Relaxed crystal structures

MnAlB4 (P6/mmm), no spin, relaxed in r2SCAN:
{"group": "P6/mmm", "cell": {"a": 2.942, "c": 6.296}, "sites": [["Mn", "1a", 0, 0, 0], ["Al", "1b", 0, 0, 0.5], ["B", "4h", "1/3", "2/3", 0.2428]]}
